Relaxed structures: amorphous SiO2/HfO2 with an oxide layer of 75% Sn and 25% B

Each slab has the added oxide between SiO2 below and HfO2 above. Learned potentials melted, quenched and relaxed it. DFT then relaxed only its middle, for up to 12 steps.

A slab (B2Hf24O111Si24Sn6), relaxed in r2SCAN:
167
Lattice="10.5 0 0 0 10.5 0 0 0 29" pbc="T T F"
O 1.396 0.926 5.172
O 4.021 1.155 5.213
O 2.792 8.955 5.218
O 6.609 2.054 5.367
O 0.823 3.657 5.477
Si 2.76 0.124 5.632
O 9.337 1.757 5.619
O 4.731 3.863 5.742
O 4.261 6.503 5.669
Si 0.438 2.083 5.862
Si 5.057 2.26 5.9
Si 2.963 7.455 6.049
O 1.676 6.366 6.066
O 9.622 5.495 6.278
Si 7.914 2.068 6.372
Si 0.707 5.04 6.415
Si 5.08 5.308 6.467
O 6.716 5.609 6.479
Si 8.201 5.135 7.048
O 8.079 3.522 7.076
O 2.84 0.066 7.251
O 0.707 1.94 7.444
O 5.08 1.998 7.513
O 3.342 8.028 7.526
O 7.493 1.018 7.563
O 5.368 9.921 7.826
O 1.086 4.467 7.928
O 4.499 5.243 7.996
Si 3.788 9.513 8.019
Si 6.01 0.874 8.242
O 8.447 5.785 8.505
Si 0.792 3.009 8.647
O 9.854 2.665 9.356
Si 4.142 5.917 9.466
O 4.949 7.33 9.642
O 1.954 2.676 9.743
O 3.853 9.594 9.664
O 6.099 1.268 9.819
O 2.54 5.936 9.868
Si 8.732 6.161 10.014
O 8.756 7.781 10.056
O 9.024 10.493 10.058
O 10.248 5.66 10.245
Si 9.506 1.522 10.478
Si 5.021 8.722 10.479
O 4.875 5.038 10.584
O 6.635 9.164 10.599
Si 8.291 9.163 10.744
Si 1.245 5.713 10.886
O 7.569 5.496 10.953
Si 6.649 1.848 11.241
O 8.245 2.102 11.267
Si 1.56 2.681 11.344
O 0.315 1.604 11.446
Si 6.158 4.871 11.531
O 1.316 4.265 11.632
O 6.099 3.27 11.679
O 1.208 6.922 11.926
O 4.457 8.62 11.977
O 9.024 9.102 12.224
O 6.329 0.824 12.452
O 2.609 2.248 12.505
O 1.928 9.5 12.562
Sn 0.311 8.432 12.739
O 5.872 5.491 13.003
Si 3.369 8.943 13.123
O 7.857 4.153 13.933
O 3.917 10.226 14.003
Si 2.248 2.622 14.064
O 3.203 7.697 14.132
O 0.662 2.757 14.175
Sn 6.996 0.993 14.266
Si 6.812 5.352 14.328
O 3.171 3.854 14.623
O 0.136 5.483 14.55
O 0.158 8.155 14.648
Sn 9.613 3.806 14.737
O 7.596 6.677 14.68
O 7.393 9.727 14.816
O 8.689 1.801 14.947
B 3.127 0.15 15.029
O 2.716 1.448 15.115
O 5.624 1.689 15.515
Si 0.291 6.778 15.501
O 5.89 4.869 15.648
Sn 4.633 3.333 15.807
O 5.534 8.044 15.883
Hf 7.459 8.183 16
O 2.737 9.811 16.043
Sn 3.608 7.883 16.077
O 1.748 6.724 16.322
O 9.528 6.804 16.536
O 9.328 3.653 16.704
O 9.264 9.846 16.751
Hf 9.171 1.488 16.939
O 0.613 0.633 17.217
B 10.494 9.847 17.266
O 3.986 6.406 17.467
O 1.239 3.705 17.722
O 4.213 3.875 17.694
O 7.305 6.672 17.729
O 7.371 1.425 17.775
O 7.049 9.223 17.849
O 4.042 1.262 17.917
O 0.729 8.918 17.95
Hf 8.989 5.459 18.006
O 4.026 9.157 17.982
Hf 2.202 5.454 18.064
Hf 2.391 0.08 18.168
O 7.299 4.17 18.226
Hf 5.695 5.516 18.224
Hf 5.77 0.247 18.279
O 0.392 5.996 18.589
O 9.501 1.898 18.959
Hf 0.642 3.048 19.448
O 2.155 1.719 19.454
Hf 7.674 2.734 19.509
Hf 4.01 2.781 19.509
O 8.98 6.886 19.548
O 2.324 7.041 19.502
Hf 7.473 8.199 19.494
O 5.634 7.087 19.588
O 5.808 1.84 19.667
Hf 0.297 7.794 19.664
Sn 3.95 8.128 19.704
O 9.291 4.187 19.879
O 2.4 4.299 19.901
O 5.411 4.407 19.908
O 2.367 9.582 19.942
O 9.234 9.294 19.956
O 5.726 9.637 19.97
O 0.486 0.82 21.533
O 3.996 0.82 21.535
O 7.485 0.821 21.536
O 0.49 6.071 21.533
O 3.994 6.069 21.534
O 7.488 6.071 21.534
O 0.49 3.54 21.722
O 3.992 3.539 21.724
O 7.494 3.541 21.726
O 0.486 8.791 21.736
O 3.989 8.791 21.733
O 7.484 8.79 21.735
Hf 2.242 4.654 22.011
Hf 5.742 4.657 22.011
Hf 9.242 4.655 22.012
Hf 2.238 9.902 22.017
Hf 5.737 9.907 22.023
Hf 9.234 9.903 22.02
Hf 0.488 2.068 23.116
Hf 3.99 2.068 23.118
Hf 7.49 2.069 23.12
Hf 0.487 7.314 23.123
Hf 3.988 7.315 23.122
Hf 7.484 7.315 23.124
O 2.238 0.768 23.489
O 5.739 0.772 23.499
O 9.235 0.769 23.492
O 2.239 3.21 23.536
O 5.741 3.215 23.537
O 9.243 3.213 23.542
O 2.238 6.015 23.489
O 5.739 6.017 23.493
O 9.238 6.017 23.491
O 2.238 8.458 23.545
O 9.234 8.459 23.547
O 5.735 8.462 23.552

A slab (B2Hf24O111Si24Sn6), relaxed in r2SCAN:
167
Lattice="10.5 0 0 0 10.5 0 0 0 29" pbc="T T F"
O 1.267 0.123 5.163
O 2.345 2.781 5.335
O 0.49 7.967 5.268
O 6.557 0.323 5.358
O 9.202 10.196 5.404
O 3.813 0.568 5.476
O 9.549 5.747 5.656
Si 0.176 9.542 5.736
Si 2.338 1.19 5.793
O 1.743 5.409 5.821
O 5.148 8.707 5.764
O 7.135 4.186 5.982
O 4.388 4.452 6.049
Si 5.132 10.328 6.021
Si 0.481 6.482 6.054
O 7.004 6.656 6.077
Si 2.765 4.144 6.191
Si 7.849 10.387 6.289
Si 8.097 5.47 6.357
Si 6.256 7.944 6.696
Si 5.749 4.013 6.872
O 7.51 8.94 6.96
O 0.181 9.492 7.35
O 1.971 1.234 7.377
O 5.652 2.505 7.426
O 5.297 0.058 7.646
O 7.8 0.941 7.55
O 0.517 6.892 7.628
O 2.685 3.723 7.761
O 8.501 5.274 7.933
O 5.387 7.601 8.026
Si 6.307 1.23 8.198
O 5.978 4.854 8.263
Si 0.326 8.301 8.418
Si 2.272 2.344 8.506
Si 5.408 6.261 8.97
O 1.912 8.37 9.054
O 0.873 2.668 9.358
Si 8.012 5.266 9.501
O 3.856 6.263 9.48
O 3.359 1.885 9.595
O 6.651 1.326 9.739
O 9.888 8.133 9.714
O 7.731 3.739 9.94
O 6.758 6.288 9.929
Si 2.654 7.294 10.069
O 9.267 5.714 10.432
Si 7.671 2.274 10.591
O 1.332 6.443 10.585
O 9.214 1.712 10.711
Si 0.287 2.202 10.816
Si 10.285 6.913 10.77
Si 3.047 1.319 11.095
O 3.963 0.056 11.315
O 1.42 1.092 11.259
O 3.389 7.928 11.337
O 6.769 2.273 11.933
O 0.281 3.325 12.011
O 3.524 2.503 12.14
O 10.058 7.421 12.3
Sn 4.642 9.048 12.332
O 5.941 7.54 12.63
O 6.143 10.24 13.049
O 8.463 4.011 13.112
Si 10.027 3.795 13.373
B 3.507 2.406 13.488
Sn 6.672 3.398 13.464
Si 9.794 6.748 13.744
O 0.012 5.294 13.798
Si 6.569 6.803 13.87
O 8.176 6.764 14.008
O 3.562 9.055 13.99
O 6.01 5.208 14.055
O 2.429 1.943 14.159
O 4.707 2.73 14.157
Si 6.907 0.226 14.329
O 8.457 10.184 14.343
O 10.228 2.739 14.617
O 6.979 1.869 14.769
O 10.439 7.557 14.992
O 0.202 10.111 15.347
O 5.93 7.3 15.351
B 9.336 10.46 15.365
Sn 1.291 2.327 15.709
O 5.914 10.428 15.655
Sn 4.104 9.43 15.751
Si 0.546 8.627 16.019
Sn 5.267 2.048 16.051
Sn 5.817 5.511 16.271
O 2.168 8.376 16.278
O 3.575 0.878 16.358
O 1.915 3.994 16.442
O 7.341 4.242 16.407
O 8.853 0.51 16.478
O 4.656 3.911 16.601
O 10.113 8.578 17.422
O 1.156 1.682 17.639
O 4.288 6.182 17.662
O 4.358 9.243 17.735
O 6.276 1.947 17.822
Hf 3.022 4.432 17.973
O 9.422 5.94 18.001
O 6.864 6.234 17.989
O 9.113 2.587 18.108
O 1.742 6.086 18.108
O 7.255 9.408 18.133
Hf 8.052 0.848 18.208
Hf 8.212 4.349 18.23
Hf 2.881 7.724 18.332
Hf 8.368 7.686 18.327
Hf 2.924 0.667 18.377
O 1.855 9.479 18.401
O 3.624 2.526 18.486
O 9.616 0.508 19.487
Hf 0.234 2.44 19.456
Hf 0.334 5.875 19.542
Hf 5.699 9.439 19.514
Hf 5.323 2.504 19.607
Hf 5.524 6.079 19.565
Hf 0.321 9.41 19.609
O 4.424 0.538 19.739
O 1.657 4.075 19.729
O 4.429 4.434 19.696
O 6.909 4.134 19.811
O 9.682 4.219 19.846
O 4.399 7.76 19.768
O 9.622 7.749 19.853
O 6.904 0.748 20.014
O 1.622 0.84 20.044
O 1.673 7.652 20.047
O 6.98 7.698 20.017
O 0.548 2.452 21.648
O 5.791 5.952 21.639
O 5.794 9.448 21.647
O 5.794 2.458 21.654
O 0.539 5.956 21.652
O 0.541 9.447 21.654
O 3.072 2.45 21.847
O 8.32 2.454 21.842
O 3.065 5.952 21.84
O 3.069 9.45 21.842
O 8.318 5.955 21.851
O 8.319 9.456 21.855
Hf 1.956 0.701 22.133
Hf 7.207 0.705 22.137
Hf 1.955 4.201 22.131
Hf 7.204 4.205 22.132
Hf 1.951 7.702 22.136
Hf 7.206 7.703 22.132
Hf 4.54 2.452 23.236
Hf 9.791 2.454 23.231
Hf 4.542 5.951 23.224
Hf 9.789 5.953 23.239
Hf 4.54 9.449 23.229
Hf 9.792 9.453 23.241
O 0.585 0.703 23.604
O 5.833 0.701 23.605
O 0.584 4.205 23.604
O 5.834 4.208 23.604
O 0.583 7.704 23.614
O 5.833 7.698 23.6
O 3.394 0.7 23.66
O 8.645 0.71 23.665
O 3.393 4.203 23.657
O 8.643 4.202 23.661
O 3.393 7.701 23.656
O 8.642 7.704 23.666

A slab (B2Hf24O111Si24Sn6), relaxed in r2SCAN:
167
Lattice="10.5 0 0 0 10.5 0 0 0 30" pbc="T T F"
O 7.506 3.908 5.486
O 5.923 6.235 5.676
O 10.264 2.8 5.764
Si 6.281 4.722 6.247
Si 8.931 3.667 6.272
O 4.933 3.802 6.319
O 3.517 6.931 6.305
O 5.306 8.948 6.318
O 1.143 0.468 6.394
O 2.437 2.69 6.4
Si 5.055 7.336 6.542
O 4.754 1.205 6.612
O 9.44 5.187 6.582
Si 0.943 2.064 6.679
O 1.452 8.335 6.8
Si 3.985 2.627 6.949
O 1.377 5.684 7.125
Si 2.263 7.018 7.308
Si 4.836 10.209 7.277
Si 1.723 9.815 7.379
O 8.547 2.899 7.655
O 6.855 5.044 7.737
O 3.308 9.922 7.704
Si 10.419 5.594 7.804
O 5.298 7.05 8.129
O 0.447 2.175 8.249
O 3.798 2.827 8.553
O 10.167 6.987 8.58
O 5.816 10.239 8.582
Si 6.586 6.3 8.721
Si 9.658 3 8.834
O 7.691 7.498 8.786
O 1.031 9.946 8.8
O 2.628 7.058 8.889
O 10.247 4.505 8.986
Si 9.093 7.535 9.655
O 8.983 2.438 10.146
Si 3.716 2.55 10.149
Si 5.183 10.211 10.092
O 6.178 5.735 10.163
O 4.162 8.956 10.236
O 9.642 8.954 10.202
Si 3.119 7.711 10.292
Si 0.684 9.491 10.303
O 4.485 1.14 10.435
O 2.224 2.391 10.78
O 4.367 3.871 10.809
O 1.717 8.344 10.883
O 9.016 6.608 10.989
O 6.425 9.978 11.08
Si 4.977 5.322 11.176
O 3.812 6.496 11.16
O 0.735 0.265 11.272
Si 8.907 2.379 11.756
Si 1.268 1.669 11.877
O 8.418 0.896 12.141
O 10.444 2.561 12.264
O 7.869 3.487 12.274
Si 7.139 10.468 12.427
O 5.72 5.143 12.594
Si 9.386 6.523 12.562
O 0.321 5.774 12.763
Si 7.11 4.579 13.232
O 7.624 9.145 13.213
O 2.049 1.408 13.264
O 8.165 5.818 13.332
O 6.092 0.784 13.352
O 9.612 7.916 13.387
B 8.556 8.549 13.998
O 2.474 4.319 14.081
Sn 1.402 5.926 14.352
O 6.818 3.986 14.666
Si 6.226 0.706 14.97
Sn 1.401 1.3 15.09
B 3.104 3.858 15.197
O 0.41 10.021 15.23
O 7.788 0.932 15.372
O 2.411 7.274 15.388
O 8.43 8.524 15.372
O 5.666 9.79 15.493
O 5.304 1.919 15.598
O 5.577 6.804 15.642
O 2.685 2.722 15.844
O 4.127 4.538 15.797
O 0.615 5.256 16.044
O 2.802 0.229 16.117
O 10.365 1.955 16.216
Sn 6.627 8.287 16.338
Sn 9.211 0.109 16.463
Hf 6.231 3.803 16.547
Hf 1.793 9.054 16.698
Sn 3.999 6.339 16.76
Sn 4.026 1.505 17.166
O 8.06 3.989 17.166
Si 0.903 5.917 17.497
O 3.582 8.165 17.469
O 0.709 7.507 17.614
O 7.637 9.565 17.637
O 0.048 9.819 17.679
Hf 9.679 3.126 17.835
O 5.866 2.365 17.979
O 5.25 5.09 17.953
O 8.61 1.375 18.131
O 2.407 5.635 18.136
O 6.778 7.186 18.121
O 4.902 10.461 18.107
O 10.33 5.086 18.386
O 2.213 9.983 18.718
Hf 6.726 0.731 18.844
O 3.179 2.176 18.787
O 0.514 2.005 19.308
Hf 7.714 8.331 19.394
Hf 4.072 9.076 19.366
Hf 0.338 8.932 19.465
O 9.495 7.332 19.718
O 9.027 3.413 19.81
Hf 5.615 5.59 19.837
O 4.411 7.125 19.895
O 6.155 9.366 19.938
O 8.946 9.865 19.857
Hf 2.233 1.113 20.112
Hf 9.415 5.342 20.239
O 1.944 7.919 20.154
Hf 9.365 1.355 20.369
Hf 2.502 6.089 20.36
O 7.387 1.349 20.538
O 7.44 5.537 20.666
O 4.06 4.808 20.796
O 3.749 10.385 20.82
O 0.785 5.116 20.871
O 0.599 10.447 20.869
O 2.325 1.156 22.506
O 5.825 1.16 22.506
O 9.326 1.155 22.507
O 2.324 6.403 22.49
O 5.821 6.407 22.489
O 9.327 6.404 22.493
O 2.325 3.874 22.691
O 5.826 3.878 22.693
O 9.328 3.874 22.689
O 2.324 9.129 22.697
O 5.826 9.132 22.701
O 9.324 9.128 22.697
Hf 0.577 4.99 22.972
Hf 4.074 4.99 22.971
Hf 7.578 4.99 22.969
Hf 0.575 10.242 22.989
Hf 4.075 10.242 22.988
Hf 7.576 10.244 22.99
Hf 2.325 2.406 24.088
Hf 5.827 2.408 24.088
Hf 9.327 2.408 24.087
Hf 2.324 7.649 24.079
Hf 5.824 7.65 24.079
Hf 9.324 7.652 24.08
O 0.578 6.354 24.449
O 4.073 6.353 24.447
O 7.573 6.356 24.443
O 0.578 1.109 24.465
O 4.076 1.108 24.464
O 7.576 1.111 24.465
O 0.575 3.552 24.506
O 4.074 3.551 24.504
O 7.578 3.553 24.503
O 0.573 8.796 24.51
O 4.073 8.794 24.508
O 7.575 8.796 24.512

A slab (B2Hf24O111Si24Sn6), relaxed in r2SCAN:
167
Lattice="10.5 0 0 0 10.5 0 0 0 29" pbc="T T F"
O 0.204 5.249 5.137
O 2.096 7.242 5.27
O 9.776 2.42 5.391
O 7.091 1.838 5.537
O 10 7.893 5.492
O 7.37 8.236 5.475
O 4.869 7.239 5.606
O 8.949 10.359 5.601
Si 0.604 6.722 5.757
Si 8.625 1.405 6.023
Si 10.411 3.842 5.973
O 4.255 3.054 6.142
Si 3.409 7.758 6.115
Si 8.78 8.806 6.074
O 3.461 9.398 6.139
Si 6.324 7.329 6.327
Si 5.748 2.313 6.425
O 7.015 5.874 6.517
O 1.421 3.504 6.556
O 5.224 0.851 6.946
O 9.135 4.276 6.886
O 2.651 1.291 7.133
Si 2.862 2.906 7.063
Si 3.783 0.12 7.17
O 6.499 3.457 7.297
Si 7.624 4.631 7.341
O 0.657 6.54 7.375
O 3.221 7.095 7.593
O 8.755 1.414 7.666
O 8.639 8.682 7.722
O 6.136 8.044 7.791
Si 1.826 6.92 8.416
O 3.176 3.6 8.522
O 3.758 9.966 8.631
Si 7.291 8.768 8.681
O 7.843 4.937 8.904
O 7.026 10.352 8.929
Si 8.027 1.123 9.114
O 1.809 8.294 9.268
O 2.007 5.748 9.492
O 7.201 2.436 9.601
Si 2.362 4.218 9.767
Si 3.248 8.937 9.779
Si 7.089 3.993 9.991
O 5.536 4.45 10.104
O 7.378 8.009 10.071
O 0.943 3.544 10.188
O 4.388 7.831 10.154
O 9.029 0.878 10.384
O 3.233 4.05 11.115
O 2.859 9.724 11.139
O 9.759 5.357 11.29
Sn 5.936 7.622 11.357
Si 0.178 4.021 11.53
Si 4.775 4.272 11.523
O 7.566 4.273 11.514
Si 8.946 1.381 11.938
O 9.876 2.724 12.106
Si 8.392 5.501 12.203
O 4.778 5.706 12.346
O 7.402 6.746 12.347
O 7.451 1.738 12.389
O 5.24 3.032 12.419
O 5.771 9.247 12.429
O 2.777 7.522 12.65
Si 2.545 9.124 12.612
O 1.15 4.501 12.778
O 9.37 0.231 12.977
O 1.047 9.47 13.026
Si 6.289 2.244 13.371
Sn 3.091 5.816 13.543
O 8.877 5.238 13.736
O 3.497 9.913 13.653
Si 5.111 9.907 13.736
O 5.577 0.936 14.015
Si 0.017 10.227 13.985
O 3.407 4.003 14.326
Sn 0.088 4.717 14.501
O 6.761 3.142 14.625
O 0.613 0.954 14.819
O 1.462 6.127 14.837
O 5.475 9.043 15.045
O 9.982 9.067 15.026
B 2.703 3.196 15.123
O 4.046 6.488 15.289
O 1.333 3.349 15.392
O 3.234 2.122 15.797
O 9.419 3.736 15.872
B 0.221 8.325 15.881
O 7.25 6.02 16.067
Sn 7.463 4.028 16.218
Hf 5.58 7.513 16.178
O 1.543 8.632 16.236
Sn 0.113 1.975 16.432
O 10.159 7.188 16.456
O 8.845 1.084 16.583
Hf 2.395 6.663 16.599
O 7.466 8.805 16.717
Sn 4.63 1.987 17.106
O 5.714 3.685 17.192
O 2.294 4.887 17.422
Hf 8.342 7.21 17.429
O 3.942 7.892 17.417
O 1.03 0.51 17.74
O 6.194 0.83 17.831
Hf 8.014 10.431 17.864
O 3.773 0.393 17.994
O 6.279 7.122 18.108
Hf 2.447 9.389 18.114
O 0.134 3.212 18.214
O 7.842 3.962 18.471
O 1.714 7.439 18.451
O 9.266 8.716 18.644
O 4.01 2.896 18.879
O 9.276 6.099 18.973
Hf 2.441 4.186 19.203
O 8.933 1.047 19.321
Hf 5.817 3.996 19.375
Hf 9.556 4.184 19.482
O 3.999 5.496 19.506
Hf 5.167 0.267 19.619
Hf 0.294 0.811 19.583
Hf 4.976 7.298 19.557
Hf 0.138 7.506 19.576
O 3.866 9.095 19.711
O 1.141 9.426 19.944
O 6.477 9.363 19.943
O 6.258 2.194 20.125
O 1.442 2.37 20.13
O 1.013 5.502 20.058
O 6.458 5.75 20.165
O 5.213 0.503 21.696
O 10.464 0.504 21.695
O 5.213 4.003 21.697
O 10.463 4.002 21.692
O 5.213 7.502 21.693
O 10.462 7.508 21.694
O 2.492 0.507 21.889
O 7.742 0.5 21.894
O 2.491 4.006 21.891
O 7.739 3.999 21.891
O 2.49 7.508 21.886
O 7.741 7.504 21.892
Hf 6.626 2.25 22.18
Hf 1.377 2.256 22.177
Hf 1.377 5.758 22.174
Hf 6.627 5.752 22.179
Hf 1.374 9.257 22.175
Hf 6.626 9.252 22.18
Hf 3.96 0.504 23.28
Hf 9.214 0.502 23.282
Hf 3.963 4.005 23.282
Hf 9.214 4.001 23.278
Hf 3.961 7.505 23.277
Hf 9.213 7.505 23.28
O 0.009 5.757 23.647
O 0.005 9.257 23.65
O 5.251 9.252 23.648
O 0.008 2.256 23.65
O 2.815 2.256 23.706
O 5.257 2.252 23.654
O 8.067 2.253 23.707
O 2.817 5.757 23.701
O 5.259 5.756 23.653
O 8.069 5.751 23.703
O 2.81 9.256 23.705
O 8.062 9.253 23.713

A slab (B2Hf24O111Si24Sn6), relaxed in r2SCAN:
167
Lattice="10.5 0 0 0 10.5 0 0 0 29" pbc="T T F"
O 5.003 0.852 5.243
O 7.592 0.254 5.253
O 8.409 8.034 5.258
O 2.281 0.068 5.529
O 10.147 10.115 5.479
O 7.334 5.437 5.63
O 4.732 4.597 5.693
O 6.743 2.852 5.798
Si 8.635 9.6 5.78
Si 6.46 1.243 5.913
Si 3.574 0.929 6.041
O 3.147 2.494 5.996
O 2.041 4.934 5.966
O 9.927 5.965 6.063
Si 8.407 6.592 6.088
Si 6.264 4.363 6.248
Si 3.355 4.049 6.381
Si 0.918 10.482 6.427
Si 0.693 5.272 6.834
O 0.814 1.424 7.15
O 8.428 9.501 7.389
O 3.861 0.274 7.517
O 6.341 0.931 7.505
O 0.218 3.897 7.499
O 7.872 6.981 7.58
O 0.94 9.397 7.631
O 5.873 8.886 7.696
O 6.105 4.55 7.88
O 3.555 4.084 8.007
O 1.153 6.205 8.062
Si 7.405 8.448 8.085
Si 0.314 2.493 8.24
Si 5.293 10.36 8.158
O 9.287 2.164 8.633
Si 4.897 4.13 8.92
Si 1.074 9.083 9.307
Si 0.563 6.819 9.397
O 10.16 8.203 9.419
O 1.273 2.705 9.496
O 7.454 8.268 9.696
O 5.229 10.446 9.742
O 5.266 2.846 9.773
O 1.924 7.719 9.752
O 4.772 5.361 9.954
O 8.66 10.428 10.041
Si 8.855 1.516 10.115
O 10.21 5.632 10.072
O 4.821 7.953 10.532
O 1.503 10.089 10.555
O 7.456 2.004 10.766
Si 7.985 9.225 10.868
Si 5.108 9.457 11.015
Si 0.981 2.583 11.081
Si 4.725 6.456 11.116
O 10.104 1.702 11.159
Si 6.01 2.596 11.196
O 2.453 2.084 11.545
Si 10.147 5.277 11.652
O 6.588 9.617 11.734
O 0.5 3.919 11.858
O 3.306 6.24 11.867
O 3.877 9.933 11.893
O 4.807 1.902 12.046
O 6.431 3.833 12.134
O 6.054 6.328 12.073
O 8.895 8.705 12.1
Si 2.273 9.861 12.076
O 8.62 5.287 12.185
B 3.547 2.439 12.304
O 0.526 6.424 12.314
Si 7.056 5.205 12.659
Si 2.044 6.806 12.708
O 1.967 8.399 12.651
O 1.96 0.326 13.342
O 3.341 3.389 13.252
Sn 8.011 9.198 13.802
O 7.943 0.636 14.042
O 2.204 6.231 14.184
O 7.072 5.212 14.311
O 6.646 7.957 14.369
B 9.121 1.167 14.543
O 10.183 0.345 14.724
O 9.145 2.483 14.938
O 5.823 2.704 15.032
Sn 3.96 3.318 15.085
Sn 1.628 0.228 15.313
O 8.937 8.298 15.404
Sn 7.541 3.438 15.554
O 3.099 1.628 15.782
Hf 7.455 6.819 15.786
O 1.245 8.767 15.83
Hf 2.503 7.047 15.886
O 3.937 8.367 15.862
O 3.85 5.096 15.96
O 8.532 5.063 16.273
Sn 10.011 8.846 17.064
O 0.627 0.359 17.212
O 0.89 6.468 17.195
O 6.107 6.829 17.245
O 7.957 2.75 17.437
O 5.495 3.35 17.61
O 8.738 7.168 17.643
O 5.688 10.446 17.556
O 0.107 3.445 17.725
Hf 4.452 8.791 17.736
O 8.631 10.284 17.672
O 3.149 10.363 17.692
O 3.046 3.355 17.837
O 3.367 6.889 17.849
Sn 9.796 5.306 17.864
Hf 4.376 1.579 18.002
Hf 9.631 1.637 17.994
Hf 4.348 5.018 18.019
O 0.62 8.65 18.779
Hf 6.917 3.33 19.145
Hf 7.158 6.962 19.144
Hf 7.09 10.285 19.13
Hf 1.764 10.389 19.149
Hf 1.616 3.417 19.216
Hf 1.803 6.925 19.176
O 5.86 8.539 19.228
O 5.882 5.192 19.335
O 0.575 1.595 19.445
O 5.838 1.596 19.434
O 8.384 5.051 19.392
O 0.588 5.271 19.462
O 3.118 1.556 19.625
O 8.383 1.615 19.628
O 3.077 5.125 19.645
O 3.057 8.671 19.622
O 8.283 8.63 19.729
O 1.952 3.371 21.277
O 7.2 3.374 21.288
O 1.949 6.875 21.281
O 7.196 6.877 21.294
O 1.947 10.366 21.277
O 7.195 10.37 21.29
O 4.481 3.37 21.478
O 9.728 3.372 21.482
O 4.479 6.87 21.475
O 9.725 6.872 21.482
O 4.476 10.368 21.483
O 9.724 10.367 21.486
Hf 3.367 1.619 21.76
Hf 8.615 1.62 21.772
Hf 3.365 5.12 21.76
Hf 8.613 5.121 21.775
Hf 3.362 8.618 21.763
Hf 8.609 8.62 21.776
Hf 0.705 3.368 22.865
Hf 5.95 3.369 22.872
Hf 0.7 6.869 22.868
Hf 5.945 6.869 22.875
Hf 0.704 10.366 22.867
Hf 5.949 10.368 22.875
O 1.998 1.616 23.231
O 7.245 1.621 23.243
O 1.998 5.115 23.234
O 7.245 5.117 23.249
O 1.998 8.622 23.241
O 4.803 1.621 23.294
O 10.058 1.62 23.294
O 4.802 5.122 23.291
O 10.057 5.122 23.296
O 4.802 8.616 23.294
O 7.245 8.624 23.255
O 10.056 8.617 23.299
